Relaxed structures: Pb3Al on amorphous Al2O3

The learned potential PET-MAD made the oxide and the electrode by melting and quenching. DFT then relaxed the atoms toward forces of 0.1 eV/Å.

A periodic stack of oxide and electrode (Al69O87Pb34), relaxed in r2SCAN:
190
Lattice="10.5 0 0 0 10.5 0 0 0 28.2435" pbc="T T T"
O 6.511 4.09 0.261
O 9.324 5.05 0.31
Al 3.171 6.37 0.258
Al 0.593 1.008 0.449
Al 6.076 2.372 0.447
O 6.768 6.587 0.418
O 4.306 1.919 0.614
O 3.163 4.662 0.565
Al 3.83 0.166 0.782
O 1.308 6.618 0.943
O 2.003 10.364 0.856
Al 2.987 3.063 0.979
Al 1.438 8.448 1.068
Al 7.756 5.316 1.201
Al 5.961 8.094 1.174
O 10.055 8.799 1.29
Al 10.444 5.751 1.501
O 4.399 7.118 1.554
O 5.208 9.883 1.606
O 10.427 1.652 1.947
O 6.527 1.863 2.085
O 9.028 6.587 2.272
Al 6.559 0.098 2.652
O 2.6 2.795 2.7
O 0.54 4.596 2.678
O 6.916 8.184 2.657
O 2.229 8.289 2.703
Al 8.793 8.502 2.734
O 8.345 10.293 2.67
O 7.6 4.631 2.813
Al 0.814 2.867 2.905
Al 3.59 7.08 3.159
Al 6.875 3.112 3.35
Al 9.491 0.957 3.507
O 2.999 5.485 3.667
Al 8.368 5.994 3.933
O 8.165 2.167 4.094
O 5.289 3.48 4.142
Al 3.377 3.694 4.138
Al 1.37 8.81 4.132
O 0.028 9.948 4.182
O 6.067 10.123 4.249
O 0.229 2.068 4.32
Al 1.125 5.419 4.289
O 8.746 7.844 4.405
Al 6.338 8.147 4.429
O 4.512 7.834 4.53
O 9.813 5.335 4.785
O 6.734 6.347 4.754
O 1.198 7.165 4.866
O 1.788 3.948 5.127
O 2.536 9.675 5.102
O 3.671 2.19 5.471
Al 8.29 2.317 5.932
Al 0.827 2.633 5.887
Al 5.271 2.906 5.885
Al 3.041 0.64 6.035
O 7.711 4.075 6.019
Al 3.696 8.584 5.966
Al 10.443 10.338 6.023
Al 6.214 10.431 5.991
O 8.941 0.651 6.056
O 6.965 8.788 6.109
O 6.495 1.682 6.237
Al 8.577 8.015 6.197
Al 6.699 5.504 6.36
O 1.31 0.979 6.456
Al 9.396 4.944 6.487
O 4.497 10.121 6.52
O 9.862 3.193 6.644
Al 1.06 7.301 6.709
O 10.249 8.638 6.663
O 5.207 4.465 6.755
O 8.298 6.383 6.845
O 2.679 7.757 7.066
O 0.383 5.768 7.335
Al 4.886 4.349 8.604
Al 0.728 5.166 9.094
Pb 2.813 2.47 9.158
Pb 6.161 6.96 9.184
Pb 7.503 9.922 9.445
Pb 7.12 2.906 9.546
Pb 10.2 2.266 9.618
Al 5.131 0.879 10.119
Pb 2.955 6.406 10.381
Pb 2.747 9.678 10.416
Pb 8.804 5.837 10.543
Pb 10.102 8.912 10.98
Al 5.462 8.745 11.337
Al 5.806 5.443 11.518
Pb 3.115 3.619 11.97
Al 5.94 2.523 12.148
Al 0.662 6.099 12.153
Pb 0.95 1.181 12.364
Pb 8.867 3.216 12.482
Pb 7.645 10.451 12.624
Pb 4.282 0.339 13.251
Pb 6.127 7.58 13.96
Pb 9.287 7.57 14.07
Pb 5.704 4.301 14.293
Pb 3.023 6.797 14.525
Al 0.742 5.026 14.631
Pb 1.297 9.398 14.981
Pb 0.045 2.241 15.416
Pb 8.46 4.753 15.646
Pb 3.078 3.267 15.676
Al 3.879 0.188 16.359
Pb 6.68 1.412 16.43
Al 0.619 6.829 16.593
Pb 9.171 9.257 17.414
Pb 6.002 8.844 17.499
Pb 2.92 8.045 17.92
Pb 1.345 0.314 18.028
Pb 4.143 4.906 18.236
Pb 8.795 3.007 18.353
Pb 7.296 5.907 18.381
Pb 1.354 3.54 18.642
Pb 4.291 1.722 18.85
Pb 10.403 6.311 19.143
Pb 7.24 0.613 19.613
Al 6.329 3.496 19.838
O 0.863 2.858 20.958
O 3.812 8.979 21.052
O 6.781 7.449 21.327
O 6.21 3.892 21.635
O 0.942 10.308 21.647
Al 0.218 1.469 21.738
O 2.076 5.379 21.673
Al 6.329 5.691 21.843
Al 5.151 8.165 21.774
Al 0.826 6.66 21.916
Al 2.456 9.47 21.977
O 4.713 6.348 22.142
O 9.868 7.805 22.088
O 9.223 0.67 22.173
Al 1.031 3.901 22.405
Al 8.138 7.555 22.48
Al 9.894 9.576 22.623
O 1.95 7.896 22.721
Al 3.498 5.118 22.758
O 6.99 1.301 22.952
O 5.586 9.352 23.036
O 10.392 2.55 23.239
O 2.589 3.54 23.174
O 0.225 5.39 23.23
O 7.526 6.025 23.21
Al 6.059 2.782 23.268
O 8.245 9.036 23.389
Al 8.672 1.909 23.531
O 2.837 10.411 23.501
O 4.88 4.124 23.856
Al 7.102 10.268 23.892
O 7.637 3.387 24.049
O 4.731 1.571 24.085
O 0.191 9.83 24.216
Al 4.534 10.201 24.175
Al 2.568 7.532 24.318
Al 3.503 2.753 24.425
O 3.279 5.968 24.385
Al 1.57 0.347 24.672
Al 7.637 5.013 24.664
Al 0.259 5.692 24.935
O 8.426 0.818 25.004
O 3.669 8.663 25.119
O 1.014 7.283 25.204
O 2.011 1.916 25.268
O 6.022 10.078 25.337
Al 4.457 5.133 25.444
O 9.094 5.469 25.575
Al 0.196 8.802 25.668
O 6.29 5.234 25.825
O 3.56 3.674 26.01
O 1.567 9.884 26.226
O 0.833 4.564 26.253
Al 1.931 3.19 26.514
Al 8.514 1.373 26.66
O 9.474 8.372 26.736
Al 3.089 9.124 26.698
O 9.186 2.881 26.853
Al 9.657 4.46 26.938
O 4.346 6.117 27.068
Al 6.11 10.211 27.053
O 4.349 10.134 27.399
O 6.831 1.31 27.459
Al 5.928 5.513 27.543
O 9.619 0.407 27.785
O 2.657 8.066 27.972
O 1.636 2.42 28.123
Al 8.977 9.238 28.108
O 7.116 9.174 28.158

A periodic stack of oxide and electrode (Al69O87Pb34), relaxed in r2SCAN:
190
Lattice="10.5 0 0 0 10.5 0 0 0 28.0947" pbc="T T T"
O 4.183 5.215 0.024
O 4.818 2.274 0.066
O 10.404 7.236 0.197
O 7.008 3.874 0.287
Al 6.029 8.57 0.339
O 6.186 10.283 0.256
Al 5.316 3.946 0.502
O 0.58 1.556 0.71
O 7.747 8.074 0.768
Al 0.771 3.327 0.912
Al 2.643 5.205 0.935
Al 5.948 1.226 1.102
O 4.559 8.306 1.247
O 0.716 9.434 1.24
Al 8.095 3.459 1.556
O 2.397 3.568 1.695
O 7.597 1.701 1.839
O 9.846 3.829 1.853
O 1.847 6.409 1.938
Al 0.524 7.698 1.934
Al 0.988 0.459 2.089
O 4.983 3.988 2.284
Al 7.889 7.674 2.512
O 4.918 1.367 2.562
O 9.458 6.863 2.647
Al 3.583 2.743 2.747
O 6.311 6.872 2.685
O 2.49 0.942 2.832
O 7.744 4.625 2.832
Al 4.734 7.709 2.85
Al 8.297 0.566 3.022
O 10.08 0.547 3.132
Al 6.069 5.142 3.127
O 7.769 9.349 3.232
Al 9.492 5.125 3.345
Al 3.975 0.209 3.488
O 3.92 6.33 3.564
Al 2.109 6.381 3.74
O 1.198 8.018 3.714
O 4.519 9.096 3.98
O 0.647 5.272 4.107
O 3.105 3.254 4.43
O 8.209 1.183 4.684
O 5.941 5.121 4.847
Al 10.138 0.643 4.927
O 7.81 7.263 4.991
Al 7.866 8.967 5.04
O 4.058 0.891 5.093
O 8.843 4.684 5.14
O 0.151 2.298 5.191
Al 0.516 8.622 5.261
O 9.481 9.534 5.381
Al 4.328 5.84 5.53
O 2.529 6.024 5.519
O 1.278 10.275 5.478
Al 1.665 3.139 5.591
Al 7.42 5.705 5.653
Al 4.194 2.628 5.814
Al 4.987 9.007 5.82
Al 0.835 5.781 5.896
O 6.584 9.923 5.857
Al 9.549 3.391 6.128
O 5.055 7.324 6.102
Al 2.735 0.401 6.224
Al 7.198 1.205 6.157
O 0.227 7.303 6.312
O 5.872 2.348 6.416
O 0.617 4.206 6.625
O 4.342 4.306 6.616
O 2.619 2.106 6.686
O 8.506 2.244 7.026
O 3.785 9.706 6.979
O 7.155 5.041 7.298
Al 5.8 3.847 7.559
Pb 9.051 7.796 8.845
Al 3.961 9.732 8.828
Al 8.311 2.083 8.893
Pb 1.657 7.961 8.91
Al 7.978 5.127 8.974
Pb 6.909 10.045 9.116
Pb 4.973 7.137 9.406
Pb 2.594 4.911 9.661
Pb 0.277 0.482 9.814
Pb 3.179 1.883 9.916
Pb 10.217 3.705 10.196
Pb 6.072 3.405 10.376
Pb 7.146 6.468 11.396
Pb 0.306 6.675 11.471
Pb 2.959 9.115 11.629
Pb 8.803 9.412 11.645
Pb 5.809 0.471 11.861
Pb 3.847 6.029 12.319
Pb 2.217 2.714 12.966
Pb 9.677 3.513 13.913
Pb 0.509 0.176 14.221
Pb 6.668 2.257 14.626
Pb 9.264 6.681 14.597
Al 1.845 4.975 14.712
Pb 6.304 5.397 14.687
Pb 1.806 7.793 14.731
Pb 7.791 9.62 14.805
Pb 3.711 0.606 14.946
Pb 4.972 8.153 14.891
Al 4.043 3.584 15.331
Al 1.365 2.627 16.032
Al 9.299 1.473 16.252
Al 0.202 5.437 16.938
Al 7.529 7.668 17.131
Al 7.952 5.121 17.579
Pb 1.401 0.163 17.711
Al 2.611 4.494 17.806
Pb 2.078 7.445 17.949
Pb 4.046 1.941 17.976
Pb 7.235 2.39 18.001
Pb 5.12 6.162 17.974
Pb 5.34 9.345 18.101
Pb 8.537 10.036 18.351
Pb 0.047 2.957 18.659
Pb 9.536 6.952 19.094
O 3.801 7.45 21.056
O 2.127 4.809 21.152
O 5.496 10.03 21.167
O 9.202 2.837 21.281
Al 2.474 6.45 21.494
O 0.937 7.383 21.738
O 1.159 2.013 21.849
O 6.254 2.551 21.776
Al 7.799 3.533 21.847
O 7.763 5.366 21.832
Al 4.323 8.92 21.792
Al 9.13 6.623 21.891
O 2.741 9.902 21.867
Al 6.385 0.698 22.055
O 10.412 10.256 22.051
Al 9.931 1.577 22.222
O 3.529 2.45 22.245
Al 2.007 3.514 22.218
Al 1.194 9.065 22.16
O 8.105 0.629 22.397
O 8.408 8.101 22.388
Al 2.485 1.017 22.494
Al 4.957 3.294 22.732
O 5.075 5.075 22.831
Al 8.911 9.642 22.849
Al 6.78 5.351 23.302
O 2.665 6.387 23.333
O 9.89 6.119 23.503
O 4.656 8.379 23.524
O 5.633 0.48 23.675
O 7.513 3.746 23.686
Al 1.04 6.903 23.825
Al 4.37 6.553 23.852
O 1.101 8.668 23.894
O 10.033 2.261 23.962
O 1.886 0.729 24.145
O 1.99 3.641 24.054
O 4.905 3.073 24.549
O 6.343 6.536 24.46
O 9.363 9.924 24.561
Al 8.645 2.941 24.834
Al 5.046 9.57 24.895
Al 5.823 1.622 25.001
Al 1.179 2.197 24.965
Al 0.659 10.039 24.963
Al 3.394 3.905 25.169
Al 9.547 5.838 25.253
O 3.97 5.603 25.445
O 7.568 1.582 25.507
O 6.809 9.252 25.511
O 0.722 6.339 25.564
O 9.184 4.263 25.791
Al 6.938 7.495 25.764
Al 8.224 10.388 25.828
O 4.732 0.617 25.933
O 4.042 8.507 26.04
O 0.379 1.078 26.114
O 2.701 2.665 26.247
O 8.617 7.151 26.168
O 1.071 9.173 26.487
Al 4.22 6.658 26.896
Al 3.645 1.389 27.086
Al 2.706 8.943 27.104
O 5.907 7.23 27.173
Al 1.032 6.391 27.261
O 9.158 9.883 27.282
Al 0.529 0.077 27.6
O 2.601 7.157 27.553
Al 9.055 8.141 27.666
O 2.675 0.1 27.754
O 1.249 4.754 27.946

A periodic stack of oxide and electrode (Al69O87Pb34), relaxed in r2SCAN:
190
Lattice="10.5 0 0 0 10.5 0 0 0 29.0669" pbc="T T T"
Al 3.68 1.46 0.182
O 4.592 2.996 0.186
Al 9.242 5.518 0.383
Al 2.026 5.708 0.404
O 5.641 7.721 0.366
O 5.042 0.145 0.48
Al 4.389 9.009 0.6
Al 6.238 3.393 0.721
O 8.645 3.812 0.665
Al 9.75 9.804 0.702
Al 6.752 0.2 0.906
O 0.376 5.258 0.906
O 8.153 6.652 0.946
O 9.812 1.034 0.975
O 7.127 1.898 0.962
O 1.125 9.741 0.988
O 2.203 7.314 1.156
Al 1.183 1.024 1.473
Al 6.576 6.648 1.534
O 5.776 4.992 1.57
Al 8.881 2.333 1.75
O 2.542 4.732 1.949
O 2.998 1.49 1.99
O 9.396 8.943 2.184
O 3.931 9.105 2.306
O 0.283 2.727 2.45
Al 0.837 4.423 2.463
Al 4.2 4.935 2.497
O 6.735 9.914 2.552
Al 2.854 7.753 2.747
O 4.169 6.575 3.158
O 6.852 7.344 3.175
Al 7.977 8.777 3.242
O 0.798 0.341 3.261
O 8.111 2.264 3.3
Al 0.179 9.203 3.423
Al 3.64 2.159 3.49
Al 5.12 9.869 3.461
O 4.54 3.711 3.694
O 5.078 1.11 3.828
O 0.11 5.016 3.872
O 1.531 8.105 3.872
Al 0.63 1.886 4.044
Al 6.844 1.635 4.307
Al 5.464 7.139 4.329
O 2.178 2.706 4.429
O 9.259 8.834 4.531
O 5.026 8.729 4.728
O 7.505 0.311 5.204
O 5.808 5.728 5.312
Al 5.155 4.055 5.45
O 10.332 1.459 5.522
O 6.491 2.896 5.513
Al 10.184 5.195 5.524
O 2.317 5.891 5.464
Al 1.556 7.438 5.641
Al 2.322 4.162 5.716
O 8.541 4.78 5.98
O 10.376 6.886 6.056
Al 8.872 0.592 6.169
Al 9.156 8.179 6.186
O 3.804 3.697 6.4
O 0.67 3.921 6.431
Al 7.164 5.875 6.521
O 7.626 7.498 6.488
O 1.656 8.85 6.634
Al 7.648 3.414 6.752
Al 0.053 2.392 7.077
O 9.558 9.701 7.066
O 8.739 2.122 7.223
O 6.649 4.58 7.592
Al 0.769 9.799 7.775
O 0.909 1.137 7.999
Pb 4.227 9.689 9.321
Al 1.33 1.686 9.741
Pb 2.36 4.496 9.734
Pb 7.29 7.744 9.851
Pb 5.816 3.936 10.033
Pb 10.272 6.403 10.031
Pb 7.305 0.506 10.116
Pb 9.218 3.373 10.194
Al 3.944 1.762 10.435
Pb 1.229 9.173 10.598
Pb 4.254 6.923 10.839
Al 10.028 0.82 11.584
Pb 7.666 5.69 12.208
Al 3.868 3.621 12.397
Pb 5.064 10.034 12.357
Pb 0.863 4.149 12.501
Pb 8.236 9.037 12.587
Pb 6.98 2.313 12.807
Pb 0.355 7.229 13.257
Pb 2.46 1.292 13.457
Pb 3.418 6.305 13.842
Al 10.028 1.946 13.987
Al 4.796 3.431 14.855
Pb 6.44 5.89 15.316
Pb 9.34 4.461 15.392
Pb 6.166 9.474 15.743
Al 6.867 1.961 15.758
Pb 2.132 9.421 15.828
Pb 9.245 0.019 15.972
Al 4.236 1.216 16.293
Pb 9.859 7.51 16.361
Al 4.254 7.404 16.542
Pb 1.404 2.2 16.593
Pb 2.049 5.408 16.798
Pb 5.108 4.151 17.825
Pb 8.646 2.59 18.037
Al 4.104 9.659 18.16
Pb 7.999 5.831 18.347
Al 6.127 1.175 18.432
Pb 1.665 7.933 18.708
Pb 7.751 9.259 18.759
Pb 0.157 0.243 18.914
Pb 3.381 1.911 19.261
Pb 5.121 7.228 19.354
O 9.213 5.626 20.627
Pb 5.161 10.188 20.793
Al 9.795 6.952 21.638
O 0.467 8.213 21.622
Al 9.815 4.39 21.703
O 0.232 2.874 21.889
O 3.413 3.77 21.99
O 8.68 0.536 22.484
Al 2.034 2.777 22.512
O 0.289 5.62 22.519
O 8.406 7.775 22.471
O 6.215 5.78 22.552
O 2.111 1.069 22.707
O 8.467 3.677 22.707
Al 4.619 4.807 22.749
Al 9.391 2.045 22.838
Al 1.143 8.615 23.14
Al 8.725 9.456 23.16
O 3.458 6.042 23.341
O 2.803 9.109 23.417
Al 7.2 4.628 23.505
Al 1.729 5.534 23.549
Al 6.934 7.264 23.501
Al 3.268 0.392 23.792
O 5.703 3.755 23.89
O 1.663 3.795 24.005
O 10.34 9.45 24.012
Al 3.544 7.648 24.223
O 5.337 7.803 24.165
O 1.424 7.157 24.291
O 7.41 9.079 24.309
O 3.649 2.061 24.542
O 9.631 2.091 24.608
O 7.737 5.96 24.648
O 4.386 10.217 25.037
Al 5.275 2.511 25.134
Al 5.855 9.255 25.092
O 6.738 1.626 25.506
Al 2.768 3.497 25.457
O 10.242 5.115 25.604
Al 10.405 3.332 25.683
Al 8.42 1.393 25.805
O 2.426 5.337 25.843
Al 10.464 9.414 25.765
Al 0.935 6.462 25.991
O 10.04 7.656 26.038
O 3.313 7.901 25.994
Al 8.778 6.312 26.132
O 4.373 3.524 26.335
O 1.425 2.669 26.353
O 1.395 10.188 26.425
O 8.979 10.261 26.377
Al 3.757 9.603 26.74
O 9.074 2.699 26.875
O 5.562 9.033 26.87
Al 3.295 6.407 27.036
O 7.687 7.542 27.069
Al 1.876 1.191 27.245
O 5.097 6.11 27.163
O 3.599 0.81 27.43
Al 6.022 7.501 27.633
Al 8.581 8.964 27.608
O 8.927 5.351 27.698
Al 4.777 4.324 27.84
O 1.55 6.85 27.762
Al 8.254 3.752 27.96
O 6.546 3.962 28.11
O 3.297 5.171 28.426
O 10.169 8.73 28.39
O 3.21 8.876 28.381
O 1.822 1.627 28.944
Al 1.49 8.425 28.864
O 7.947 9.816 29.025
